Relaxed point defects in Mg2ScSbN4 (P2/c)

Each is one defect in a periodic cell, named by the atoms that it adds and removes. Nearby atoms may have rearranged, and its site needn't be the most stable one. Unless it was free, the lattice is the bulk crystal's, which may come from another functional.

Mg in place of one N atom (Mg25N47Sb12Sc12, charge +4, atomic moments summing to 0.5 μB), loosely relaxed in r2SCAN+rVV10:
96
Lattice="9.0433 0 5.145 7.2462 -6.2742 -5.0863 7.2462 6.2742 -5.0863" pbc="T T T"
Sb 13.934 0.841 -8.85
N 12.279 0.723 -7.654
N 12.223 -2.31 -7.577
N 14.813 -0.712 -7.598
Mg 10.389 -2.392 -6.363
Mg 10.403 0.818 -6.366
Sb 13.094 -0.819 -6.332
Sb 18.557 -0.847 -6.306
Mg 15.828 0.813 -6.336
Sc 13.098 2.383 -6.34
Mg 10.41 3.911 -6.345
N 8.571 -2.295 -5.141
N 13.986 -2.327 -5.11
N 11.387 -0.722 -5.098
N 16.823 -0.734 -5.087
N 8.522 0.741 -5.069
N 13.935 0.709 -5.066
N 19.349 0.714 -5.058
N 8.574 4.056 -5.118
N 11.181 -4.044 -5.029
N 11.32 2.312 -5.029
N 16.755 2.312 -5.021
Mg 14.916 -3.874 -3.789
Sc 17.662 -2.363 -3.792
Sc 6.751 -2.336 -3.824
Sc 12.219 -2.349 -3.791
Mg 14.926 -0.798 -3.791
Mg 9.512 -0.723 -3.808
Sb 6.812 0.824 -3.839
Sb 12.229 0.808 -3.802
Sb 17.637 0.818 -3.785
Mg 9.53 2.266 -3.778
Mg 14.926 2.366 -3.799
Sc 6.713 3.873 -3.821
Sc 12.209 3.874 -3.796
Mg 20.323 -0.802 -3.745
Mg 9.443 -3.432 -3.627
Mg 9.313 5.009 -3.424
N 10.408 -5.621 -2.665
N 7.679 -3.957 -2.606
N 13.09 -3.971 -2.57
N 5.145 0.722 -2.634
N 7.677 2.324 -2.584
N 13.112 2.298 -2.576
N 4.983 -2.292 -2.511
N 15.842 -2.314 -2.458
N 7.613 -0.718 -2.515
N 13.031 -0.732 -2.497
N 18.449 -0.717 -2.477
N 10.507 0.724 -2.541
N 15.929 0.724 -2.53
N 18.528 2.316 -2.544
N 15.823 3.947 -2.483
N 13.019 5.543 -2.484
N 10.437 -2.243 -2.433
N 10.453 3.861 -2.381
Mg 3.403 0.84 -1.799
Sc 16.673 -3.808 -1.282
Mg 14 -2.363 -1.264
Sb 5.89 -0.821 -1.28
Mg 8.597 0.8 -1.253
Mg 14.048 0.808 -1.262
Sc 5.899 2.382 -1.273
Mg 14 3.85 -1.275
Mg 14.008 -5.458 -1.219
Sc 11.298 -3.9 -1.238
Mg 8.59 -2.323 -1.178
Sb 11.318 -0.796 -1.232
Sb 16.742 -0.793 -1.233
Sc 11.334 2.329 -1.223
Sc 16.747 2.366 -1.237
Mg 8.587 3.783 -1.123
N 6.744 -2.299 -0.035
N 12.198 -2.326 -0.025
N 4.117 -0.68 -0.048
N 9.583 -0.716 0.022
N 15.028 -0.708 0.002
N 6.696 0.72 0.036
N 12.218 3.967 -0.001
N 15.04 5.593 0.022
N 14.951 -3.972 0.086
N 12.13 0.702 0.091
N 9.497 2.291 0.099
N 14.953 2.32 0.071
Mg 2.6 0.666 0.401
Mg 13.174 -0.85 1.217
Mg 13.13 2.449 1.223
Mg 13.092 -3.874 1.328
Sc 10.412 -2.393 1.297
Mg 7.677 -0.827 1.281
Sb 5.051 0.798 1.319
Sb 10.365 0.818 1.292
N 11.271 2.301 2.533
N 11.198 -0.692 2.637
N 8.677 0.723 2.601
Sb 9.412 -0.893 3.771

Sc in place of one N atom (Mg24N47Sb12Sc13, charge +2), loosely relaxed in r2SCAN+rVV10:
96
Lattice="9.0433 0 5.145 7.2462 -6.2742 -5.0863 7.2462 6.2742 -5.0863" pbc="T T T"
Sb 14.129 0.852 -8.912
N 12.376 0.725 -7.672
N 12.228 -2.323 -7.565
N 14.815 -0.798 -7.437
Sc 13.179 2.359 -6.357
Mg 10.547 3.694 -6.431
Mg 10.393 -2.355 -6.347
Sb 13.108 -0.823 -6.325
Sb 18.598 -0.837 -6.263
Mg 10.415 0.794 -6.332
Mg 15.806 0.84 -6.247
N 11.234 -4.037 -5.065
N 8.583 -2.331 -5.146
N 13.991 -2.342 -5.061
N 11.399 -0.723 -5.093
N 16.838 -0.716 -5.056
N 8.549 0.737 -5.067
N 13.946 0.703 -5.018
N 19.342 0.738 -5.016
N 11.353 2.287 -5.02
N 16.768 2.33 -4.968
N 8.737 4.037 -4.934
Mg 14.876 -3.902 -3.793
Sc 6.802 -2.373 -3.819
Sc 12.207 -2.385 -3.786
Sc 17.65 -2.359 -3.777
Mg 9.511 -0.798 -3.789
Mg 14.92 -0.806 -3.762
Sb 6.845 0.838 -3.831
Sb 12.234 0.813 -3.783
Sb 17.643 0.839 -3.753
Mg 9.542 2.356 -3.757
Mg 14.931 2.401 -3.783
Sc 6.771 3.944 -3.809
Sc 12.221 3.875 -3.797
Mg 9.513 -3.765 -3.705
Mg 20.364 -0.791 -3.734
Mg 9.337 5.224 -3.116
N 5.174 0.742 -2.652
N 10.41 -5.603 -2.619
N 13.027 -3.981 -2.575
N 7.702 2.317 -2.567
N 13.118 2.304 -2.561
N 7.706 -3.907 -2.523
N 5.039 -2.327 -2.526
N 10.421 -2.292 -2.462
N 7.645 -0.709 -2.527
N 13.036 -0.734 -2.489
N 18.469 -0.703 -2.461
N 10.511 0.709 -2.539
N 15.948 0.758 -2.496
N 18.559 2.325 -2.52
N 15.793 3.954 -2.514
N 12.987 5.562 -2.507
N 15.839 -2.291 -2.449
N 10.485 3.886 -2.352
Mg 3.519 1.102 -1.704
Sc 16.641 -3.826 -1.273
Sb 5.927 -0.827 -1.313
Mg 8.621 0.801 -1.257
Sc 5.964 2.402 -1.27
Mg 13.871 -5.389 -1.197
Sc 11.277 -3.877 -1.228
Mg 8.608 -2.371 -1.226
Mg 14.007 -2.351 -1.231
Sb 11.324 -0.811 -1.235
Sb 16.75 -0.791 -1.216
Mg 14.058 0.811 -1.242
Sc 11.325 2.332 -1.212
Sc 16.776 2.416 -1.197
Mg 13.96 3.819 -1.237
Mg 8.571 3.778 -1.087
Sc 2.17 -0.399 -0.356
N 4.216 -0.748 -0.118
N 6.771 -2.301 -0.036
N 12.199 -2.315 -0.017
N 9.605 -0.717 0.024
N 15.049 -0.689 0.019
N 6.655 0.717 0.001
N 12.191 3.947 0.027
N 14.767 5.494 0.027
N 14.925 -3.935 0.059
N 12.153 0.722 0.065
N 9.519 2.296 0.095
N 15.004 2.347 0.081
Mg 7.634 -0.789 1.173
Mg 13.169 2.475 1.214
Mg 13.157 -3.9 1.313
Sc 10.456 -2.331 1.345
Mg 13.164 -0.808 1.287
Sb 4.928 0.795 1.263
Sb 10.411 0.819 1.307
N 8.512 0.818 2.384
N 11.25 2.331 2.546
N 11.422 -0.643 2.63
Sb 8.957 -0.699 3.684

Sc in place of one N atom (Mg24N47Sb12Sc13, charge +4), loosely relaxed in r2SCAN+rVV10:
96
Lattice="9.0433 0 5.145 7.2462 -6.2742 -5.0863 7.2462 6.2742 -5.0863" pbc="T T T"
Sb 14.054 0.845 -8.943
N 12.332 0.727 -7.693
N 12.207 -2.327 -7.573
N 14.802 -0.744 -7.549
Mg 10.372 -2.366 -6.386
Sb 13.092 -0.807 -6.357
Mg 10.406 0.822 -6.371
Sc 13.118 2.37 -6.367
Mg 10.413 3.903 -6.352
Sb 18.557 -0.866 -6.292
Mg 15.797 0.817 -6.32
N 11.14 -4.121 -5.061
N 8.571 -2.297 -5.145
N 13.968 -2.335 -5.099
N 11.388 -0.727 -5.106
N 16.817 -0.724 -5.092
N 8.528 0.743 -5.071
N 13.928 0.708 -5.055
N 19.333 0.712 -5.071
N 8.589 4.095 -5.1
N 11.319 2.306 -5.029
N 16.76 2.316 -5.016
Mg 14.921 -3.862 -3.776
Sc 17.653 -2.354 -3.788
Sc 6.744 -2.349 -3.822
Sc 12.222 -2.327 -3.786
Mg 14.92 -0.793 -3.785
Mg 20.351 -0.786 -3.769
Mg 9.509 -0.729 -3.81
Sb 6.82 0.826 -3.84
Sb 12.229 0.816 -3.799
Sb 17.638 0.826 -3.78
Mg 9.535 2.253 -3.782
Mg 14.927 2.373 -3.792
Sc 12.219 3.85 -3.795
Sc 6.679 3.897 -3.837
Mg 9.408 -3.439 -3.622
Mg 9.228 4.933 -3.334
N 10.377 -5.652 -2.705
N 13.073 -3.968 -2.571
N 7.671 -3.907 -2.561
N 5.168 0.711 -2.628
N 7.682 2.331 -2.586
N 13.117 2.301 -2.566
N 4.98 -2.285 -2.508
N 15.836 -2.304 -2.464
N 7.634 -0.71 -2.526
N 13.026 -0.737 -2.495
N 18.451 -0.709 -2.479
N 10.509 0.717 -2.538
N 15.929 0.736 -2.529
N 18.537 2.322 -2.542
N 15.844 3.96 -2.476
N 13.008 5.54 -2.481
N 10.444 -2.252 -2.444
N 10.469 3.852 -2.37
Mg 3.41 0.907 -1.898
Sc 16.647 -3.82 -1.264
Sb 5.927 -0.835 -1.299
Mg 8.606 0.802 -1.261
Mg 14.051 0.814 -1.259
Sc 5.924 2.388 -1.293
Mg 14.013 3.874 -1.262
Mg 13.994 -5.46 -1.185
Sc 11.294 -3.88 -1.219
Mg 14.012 -2.357 -1.242
Mg 8.584 -2.345 -1.185
Sb 11.313 -0.796 -1.225
Sb 16.736 -0.789 -1.234
Sc 11.335 2.326 -1.215
Sc 16.75 2.38 -1.23
Mg 8.566 3.779 -1.09
N 4.179 -0.722 -0.063
N 6.753 -2.296 -0.023
N 12.191 -2.318 -0.026
N 9.582 -0.716 0.025
N 15.029 -0.697 0.002
N 6.705 0.718 0.028
N 12.203 3.96 0
N 14.951 5.527 0.004
N 14.91 -3.932 0.073
N 12.128 0.707 0.107
N 9.49 2.292 0.098
N 14.959 2.316 0.073
Sc 2.652 0.538 0.366
Mg 13.184 -0.852 1.217
Mg 13.131 2.483 1.192
Mg 13.115 -3.887 1.331
Sc 10.416 -2.381 1.315
Mg 7.699 -0.838 1.277
Sb 5.13 0.787 1.346
Sb 10.346 0.823 1.296
N 11.249 2.327 2.524
N 8.642 0.735 2.58
N 11.193 -0.657 2.686
Sb 9.374 -0.845 3.816

Sc in place of one N atom (Mg24N47Sb12Sc13, charge +6), loosely relaxed in r2SCAN+rVV10:
96
Lattice="9.0433 0 5.145 7.2462 -6.2742 -5.0863 7.2462 6.2742 -5.0863" pbc="T T T"
Sb 14.012 0.77 -8.949
N 12.271 0.7 -7.674
N 12.249 -2.34 -7.581
N 14.816 -0.765 -7.615
Sc 13.025 2.213 -6.46
Mg 10.426 -2.389 -6.373
Sb 13.131 -0.853 -6.357
Mg 10.404 0.78 -6.358
Sb 18.468 -0.801 -6.289
Mg 15.769 0.777 -6.345
Mg 10.394 3.875 -6.321
N 8.538 3.957 -5.18
N 8.516 -5.585 -5.083
N 11.383 -4.042 -5.066
N 14.041 -2.352 -5.132
N 8.602 -2.303 -5.072
N 11.432 -0.734 -5.122
N 8.5 0.721 -5.068
N 13.929 0.727 -5.059
N 16.788 -0.637 -5.045
N 19.294 0.763 -5.002
N 11.341 2.318 -5.042
Mg 9.543 -4.054 -4.024
Mg 9.63 -0.818 -3.895
Sb 6.734 0.924 -3.935
Sc 6.759 -2.4 -3.804
Sc 12.278 -2.394 -3.818
Sc 17.643 -2.377 -3.757
Mg 14.935 -0.838 -3.776
Sb 12.216 0.808 -3.811
Mg 9.467 2.326 -3.8
Sc 6.761 3.924 -3.847
Mg 9.413 5.456 -3.78
Mg 14.983 -3.821 -3.738
Mg 20.332 -0.842 -3.747
Sb 17.677 0.754 -3.698
Mg 14.942 2.092 -3.662
Sc 11.993 3.885 -3.689
N 7.596 -4.101 -2.656
N 15.732 4.133 -2.659
N 13.126 -4.029 -2.552
N 10.573 -2.295 -2.576
N 5.085 0.72 -2.605
N 10.49 0.696 -2.559
N 7.652 2.208 -2.6
N 13.101 2.338 -2.63
N 18.502 2.308 -2.558
N 10.431 -5.536 -2.536
N 4.957 -2.333 -2.464
N 13.083 -0.708 -2.506
N 15.941 0.718 -2.509
N 10.341 3.954 -2.47
N 15.852 -2.282 -2.424
N 18.465 -0.728 -2.446
N 12.87 5.528 -2.424
N 7.634 -1.145 -2.005
Mg 8.821 -2.804 -1.933
Sb 5.709 -0.751 -1.363
Sc 11.336 -3.88 -1.278
Sb 11.38 -0.797 -1.288
Mg 3.138 0.816 -1.307
Mg 8.622 0.797 -1.266
Sc 5.876 2.39 -1.28
Mg 8.562 3.851 -1.254
Sc 16.733 -3.86 -1.199
Mg 14.038 -2.385 -1.241
Sb 16.75 -0.839 -1.194
Mg 13.996 0.815 -1.231
Sc 11.277 2.354 -1.207
Sc 16.728 2.4 -1.239
Mg 13.949 3.877 -1.247
Mg 13.879 -5.343 -0.989
N 9.209 -3.593 -0.041
N 12.218 -2.308 -0.033
N 4.138 -0.774 -0.007
N 9.75 -0.625 0.028
N 12.17 0.753 0.044
N 14.912 2.357 0.033
N 12.146 3.986 -0.01
N 14.983 5.57 -0.031
N 14.921 -3.938 0.131
Sc 8.14 -1.711 0.142
N 15.048 -0.697 0.091
N 9.502 2.317 0.078
N 6.729 0.398 0.164
Mg 13.099 -3.869 1.327
Sc 10.554 -2.361 1.339
Mg 13.113 -0.79 1.269
Sb 4.91 0.788 1.319
Sb 10.462 0.878 1.332
Mg 13.092 2.442 1.297
Mg 7.402 -0.339 2.022
N 11.242 -0.711 2.602
N 8.788 0.853 2.615
N 11.322 2.344 2.556
Sb 9.528 -0.774 3.846

Sc in place of one N atom (Mg24N47Sb12Sc13, charge +3, atomic moments summing to 0.7 μB), loosely relaxed in r2SCAN+rVV10:
96
Lattice="9.0433 0 5.145 7.2462 -6.2742 -5.0863 7.2462 6.2742 -5.0863" pbc="T T T"
Sb 14.075 0.856 -8.919
N 12.342 0.728 -7.682
N 12.201 -2.33 -7.565
N 14.808 -0.784 -7.495
Mg 10.366 -2.382 -6.383
Mg 10.409 0.819 -6.368
Sc 13.126 2.372 -6.358
Mg 10.415 3.897 -6.354
Sb 18.554 -0.864 -6.287
Sb 13.094 -0.817 -6.343
Mg 15.795 0.815 -6.307
N 11.12 -4.122 -5.06
N 13.961 -2.351 -5.082
N 8.567 -2.31 -5.145
N 11.386 -0.731 -5.104
N 16.82 -0.727 -5.08
N 8.529 0.733 -5.074
N 19.332 0.714 -5.068
N 8.607 4.024 -5.064
N 13.932 0.701 -5.044
N 11.325 2.302 -5.024
N 16.757 2.312 -5.011
Mg 14.92 -3.883 -3.777
Sc 6.743 -2.355 -3.819
Sc 17.652 -2.36 -3.784
Sc 12.218 -2.335 -3.784
Mg 14.921 -0.798 -3.778
Mg 20.365 -0.786 -3.768
Mg 9.507 -0.736 -3.811
Sb 6.82 0.828 -3.843
Sb 12.233 0.816 -3.802
Sb 17.635 0.829 -3.774
Mg 9.523 2.269 -3.795
Mg 14.937 2.382 -3.784
Sc 6.693 3.912 -3.84
Sc 12.217 3.857 -3.796
Mg 9.397 -3.454 -3.602
Mg 9.23 4.945 -3.321
N 10.354 -5.649 -2.715
N 13.059 -3.975 -2.574
N 5.166 0.714 -2.635
N 7.676 2.316 -2.574
N 13.126 2.308 -2.57
N 7.665 -3.868 -2.51
N 4.986 -2.292 -2.503
N 15.838 -2.304 -2.462
N 7.626 -0.705 -2.528
N 13.03 -0.737 -2.5
N 18.453 -0.711 -2.477
N 10.512 0.722 -2.549
N 15.931 0.738 -2.522
N 18.545 2.318 -2.543
N 15.872 3.998 -2.452
N 12.997 5.548 -2.482
N 10.439 -2.25 -2.447
N 10.475 3.86 -2.369
Mg 3.401 0.873 -1.918
Sc 16.638 -3.843 -1.273
Sb 5.918 -0.832 -1.293
Mg 8.603 0.805 -1.27
Mg 14.057 0.821 -1.257
Sc 5.915 2.382 -1.296
Mg 14.037 3.9 -1.253
Mg 14.002 -5.467 -1.191
Sc 11.292 -3.878 -1.217
Mg 14.011 -2.362 -1.241
Mg 8.579 -2.338 -1.176
Sb 11.316 -0.795 -1.237
Sb 16.736 -0.792 -1.23
Sc 11.34 2.332 -1.22
Sc 16.762 2.408 -1.215
Mg 8.553 3.782 -1.091
N 4.149 -0.72 -0.076
N 6.75 -2.283 -0.006
N 12.193 -2.325 -0.046
N 9.58 -0.713 -0.003
N 15.027 -0.697 0.005
N 6.684 0.716 0.023
N 12.205 3.963 0.003
N 14.947 5.524 0.022
N 14.904 -3.925 0.068
N 12.134 0.716 0.075
N 9.498 2.299 0.08
N 14.961 2.321 0.075
Sc 2.595 0.546 0.333
Mg 13.159 -0.858 1.218
Mg 13.135 2.481 1.194
Mg 13.12 -3.887 1.329
Sc 10.422 -2.363 1.323
Mg 7.702 -0.82 1.291
Sb 5.095 0.79 1.335
Sb 10.346 0.818 1.275
N 11.269 -0.702 2.545
N 8.615 0.765 2.51
N 11.249 2.312 2.521
Sb 9.443 -0.781 3.843

Sc in place of one N atom (Mg24N47Sb12Sc13, charge +1, atomic moments summing to 0.6 μB), loosely relaxed in r2SCAN+rVV10:
96
Lattice="9.0433 0 5.145 7.2462 -6.2742 -5.0863 7.2462 6.2742 -5.0863" pbc="T T T"
Sb 14.152 0.839 -8.917
N 12.39 0.717 -7.67
N 12.231 -2.312 -7.562
N 14.834 -0.849 -7.367
Mg 10.402 -2.331 -6.356
Sc 13.183 2.358 -6.36
Mg 10.532 3.698 -6.418
Sb 13.117 -0.828 -6.311
Sb 18.597 -0.841 -6.268
Mg 10.42 0.795 -6.335
Mg 15.809 0.835 -6.244
N 11.314 -3.981 -5.065
N 8.592 -2.309 -5.148
N 11.404 -0.716 -5.086
N 16.849 -0.701 -5.056
N 8.546 0.735 -5.072
N 13.997 -2.347 -5.036
N 13.95 0.71 -5.01
N 19.34 0.746 -5.018
N 11.356 2.286 -5.024
N 16.767 2.336 -4.969
N 8.707 3.98 -4.935
Mg 14.882 -3.902 -3.779
Mg 9.52 -3.787 -3.765
Sc 6.806 -2.381 -3.823
Sc 12.215 -2.388 -3.783
Sc 17.636 -2.357 -3.773
Mg 9.505 -0.799 -3.792
Mg 14.925 -0.804 -3.756
Sb 6.838 0.846 -3.829
Sb 12.235 0.819 -3.782
Sb 17.645 0.845 -3.752
Mg 9.532 2.35 -3.758
Mg 14.935 2.401 -3.775
Sc 12.215 3.876 -3.8
Sc 6.776 3.954 -3.814
Mg 20.363 -0.791 -3.741
Mg 9.321 5.215 -3.122
N 10.402 -5.601 -2.635
N 13.032 -3.984 -2.561
N 5.16 0.742 -2.636
N 7.7 2.305 -2.563
N 13.115 2.306 -2.56
N 7.711 -3.912 -2.528
N 5.031 -2.332 -2.525
N 10.414 -2.293 -2.468
N 7.633 -0.711 -2.528
N 13.04 -0.724 -2.485
N 18.475 -0.692 -2.464
N 10.507 0.707 -2.544
N 15.948 0.758 -2.493
N 18.563 2.326 -2.522
N 15.792 3.953 -2.519
N 12.981 5.567 -2.522
N 15.851 -2.289 -2.449
N 10.481 3.883 -2.36
Mg 3.487 1.141 -1.671
Sc 16.704 -3.862 -1.259
Sb 5.913 -0.83 -1.313
Mg 8.611 0.8 -1.255
Sc 5.959 2.409 -1.263
Mg 13.866 -5.391 -1.189
Sc 11.272 -3.872 -1.233
Mg 8.603 -2.375 -1.236
Mg 14.025 -2.359 -1.229
Sb 11.325 -0.813 -1.237
Sb 16.748 -0.796 -1.216
Mg 14.06 0.813 -1.236
Sc 11.316 2.336 -1.209
Sc 16.791 2.439 -1.17
Mg 13.953 3.806 -1.236
Mg 8.561 3.779 -1.087
Sc 2.135 -0.394 -0.359
N 4.2 -0.737 -0.11
N 6.765 -2.302 -0.038
N 12.201 -2.315 -0.019
N 9.604 -0.717 0.018
N 15.042 -0.691 0.028
N 6.657 0.706 0
N 12.177 3.947 0.014
N 14.705 5.447 -0.02
N 14.942 -3.941 0.058
N 12.151 0.719 0.053
N 9.51 2.29 0.09
N 14.991 2.338 0.085
Mg 7.638 -0.793 1.167
Mg 13.159 2.482 1.222
Mg 13.161 -3.9 1.309
Mg 13.157 -0.801 1.294
Sb 4.932 0.804 1.26
Sb 10.42 0.82 1.309
Sc 10.456 -2.321 1.35
N 8.518 0.813 2.384
N 11.296 2.372 2.478
N 11.417 -0.63 2.619
Sb 8.948 -0.707 3.71

Sc in place of one N atom (Mg24N47Sb12Sc13, charge +5, atomic moments summing to 0.6 μB), loosely relaxed in r2SCAN+rVV10:
96
Lattice="9.0433 0 5.145 7.2462 -6.2742 -5.0863 7.2462 6.2742 -5.0863" pbc="T T T"
Sb 13.923 0.847 -8.86
N 12.268 0.73 -7.654
N 12.21 -2.322 -7.571
N 14.777 -0.705 -7.579
Mg 10.37 -2.366 -6.386
Mg 10.398 0.824 -6.367
Mg 10.413 3.906 -6.353
Sb 18.562 -0.865 -6.294
Sb 13.082 -0.82 -6.335
Mg 15.797 0.813 -6.321
Sc 13.097 2.381 -6.344
N 11.136 -4.135 -5.063
N 8.572 -2.296 -5.148
N 13.972 -2.333 -5.102
N 11.383 -0.73 -5.098
N 16.817 -0.728 -5.101
N 8.526 0.747 -5.069
N 13.921 0.705 -5.061
N 19.337 0.713 -5.07
N 8.59 4.133 -5.101
N 11.316 2.31 -5.026
N 16.759 2.315 -5.024
Mg 14.926 -3.861 -3.779
Sc 17.657 -2.35 -3.792
Sc 6.754 -2.334 -3.829
Sc 12.223 -2.326 -3.779
Mg 14.921 -0.79 -3.788
Mg 9.513 -0.732 -3.809
Sb 6.824 0.83 -3.843
Sb 12.227 0.815 -3.795
Sb 17.633 0.825 -3.785
Mg 9.542 2.247 -3.774
Mg 14.926 2.367 -3.801
Sc 6.685 3.885 -3.827
Sc 12.216 3.852 -3.792
Mg 20.32 -0.79 -3.747
Mg 9.426 -3.445 -3.634
Mg 9.217 4.929 -3.309
N 10.379 -5.659 -2.711
N 7.673 -3.954 -2.604
N 13.081 -3.967 -2.571
N 5.175 0.714 -2.629
N 7.687 2.342 -2.587
N 13.118 2.297 -2.57
N 4.988 -2.286 -2.512
N 15.835 -2.302 -2.464
N 7.638 -0.715 -2.524
N 13.029 -0.738 -2.496
N 18.446 -0.707 -2.482
N 10.51 0.716 -2.534
N 15.93 0.736 -2.53
N 18.525 2.329 -2.541
N 15.832 3.951 -2.483
N 13.021 5.539 -2.479
N 10.442 -2.256 -2.442
N 10.472 3.849 -2.366
Mg 3.414 0.917 -1.904
Sc 16.654 -3.797 -1.286
Mg 14.008 -2.348 -1.251
Sb 5.931 -0.833 -1.299
Mg 8.612 0.799 -1.259
Mg 14.055 0.812 -1.262
Sc 5.922 2.383 -1.288
Mg 14.006 3.852 -1.279
Mg 13.999 -5.452 -1.195
Sc 11.296 -3.884 -1.224
Mg 8.598 -2.338 -1.184
Sb 11.318 -0.797 -1.226
Sb 16.74 -0.785 -1.236
Sc 11.341 2.319 -1.215
Sc 16.751 2.372 -1.234
Mg 8.577 3.762 -1.073
N 4.189 -0.728 -0.064
N 6.759 -2.304 -0.036
N 12.197 -2.323 -0.024
N 9.588 -0.716 0.028
N 15.034 -0.699 0.001
N 6.712 0.719 0.03
N 12.219 3.968 -0.001
N 14.997 5.583 0.023
N 14.931 -3.955 0.083
N 12.134 0.704 0.107
N 9.497 2.29 0.099
N 14.961 2.328 0.07
Sc 2.664 0.507 0.358
Mg 13.191 -0.849 1.213
Mg 13.133 2.481 1.189
Mg 13.092 -3.866 1.336
Sc 10.416 -2.384 1.303
Mg 7.701 -0.841 1.266
Sb 5.137 0.79 1.347
Sb 10.355 0.828 1.291
N 11.25 2.333 2.521
N 8.657 0.734 2.591
N 11.194 -0.65 2.691
Sb 9.373 -0.873 3.778

Sc in place of one Sb atom (Mg24N48Sb11Sc13, charge -2), loosely relaxed in r2SCAN+rVV10:
96
Lattice="9.0433 0 5.145 7.2462 -6.2742 -5.0863 7.2462 6.2742 -5.0863" pbc="T T T"
Sc 14.039 0.81 -8.897
N 12.231 -2.314 -7.575
N 12.252 0.73 -7.587
N 14.889 -0.802 -7.55
Mg 10.416 -2.389 -6.355
Sb 13.138 -0.788 -6.379
Mg 10.439 0.805 -6.362
Mg 15.833 0.807 -6.363
Sc 13.15 2.348 -6.381
Mg 10.419 3.886 -6.354
Sb 18.561 -0.819 -6.329
N 8.581 -5.549 -5.127
N 8.6 -2.305 -5.139
N 14.007 -2.315 -5.101
N 11.411 -0.73 -5.079
N 16.848 -0.711 -5.072
N 8.521 0.712 -5.064
N 8.603 3.957 -5.135
N 11.336 -3.965 -5.022
N 13.955 0.718 -5.027
N 19.375 0.715 -5.02
N 11.322 2.313 -5.005
N 16.77 2.3 -5.003
Mg 9.471 -3.916 -3.81
Mg 14.936 -3.885 -3.779
Sc 6.795 -2.423 -3.814
Sc 12.223 -2.377 -3.799
Sc 17.651 -2.386 -3.759
Mg 9.507 -0.817 -3.804
Mg 14.937 -0.812 -3.785
Mg 20.402 -0.793 -3.767
Sb 6.795 0.815 -3.813
Sb 12.224 0.816 -3.803
Sb 17.653 0.813 -3.765
Mg 9.502 2.391 -3.805
Mg 14.94 2.388 -3.786
Sc 6.794 3.941 -3.815
Sc 12.227 3.89 -3.807
Mg 9.475 5.483 -3.799
N 13.106 -3.976 -2.561
N 5.069 0.716 -2.562
N 7.683 2.294 -2.581
N 13.115 2.304 -2.557
N 10.501 -5.552 -2.547
N 7.682 -3.911 -2.539
N 4.987 -2.303 -2.486
N 10.427 -2.302 -2.469
N 15.852 -2.294 -2.47
N 7.608 -0.71 -2.509
N 13.036 -0.712 -2.485
N 18.459 -0.727 -2.463
N 10.504 0.721 -2.544
N 15.929 0.722 -2.523
N 18.541 2.307 -2.541
N 10.429 3.968 -2.471
N 15.868 3.961 -2.464
N 13.029 5.559 -2.493
Mg 8.588 -2.398 -1.26
Sb 5.888 -0.822 -1.26
Mg 3.148 0.805 -1.262
Mg 8.599 0.812 -1.252
Sc 5.887 2.383 -1.264
Mg 8.582 3.905 -1.261
Mg 14.042 -5.468 -1.204
Sc 11.315 -3.89 -1.239
Sc 16.724 -3.926 -1.182
Mg 14.042 -2.398 -1.219
Sb 11.315 -0.818 -1.241
Sb 16.739 -0.822 -1.217
Mg 14.031 0.812 -1.228
Sc 11.314 2.388 -1.238
Sc 16.741 2.383 -1.213
Mg 14.049 3.905 -1.216
N 6.778 -2.297 -0.01
N 12.201 -2.305 -0.011
N 4.17 -0.722 -0.013
N 9.594 -0.709 0.006
N 15.02 -0.706 0.031
N 6.702 0.718 0.043
N 12.198 3.965 -0.009
N 14.987 5.476 -0.014
N 14.947 -3.911 0.058
N 12.127 0.717 0.062
N 9.516 2.306 0.079
N 14.947 2.296 0.103
Mg 13.157 -3.918 1.331
Sc 10.409 -2.377 1.319
Mg 7.695 -0.812 1.307
Mg 13.124 -0.817 1.326
Sb 4.978 0.811 1.289
Sb 10.408 0.815 1.324
Mg 13.127 2.391 1.325
N 8.676 0.722 2.547
N 11.309 2.31 2.528
N 11.219 -0.732 2.601
Sb 9.49 -0.791 3.899
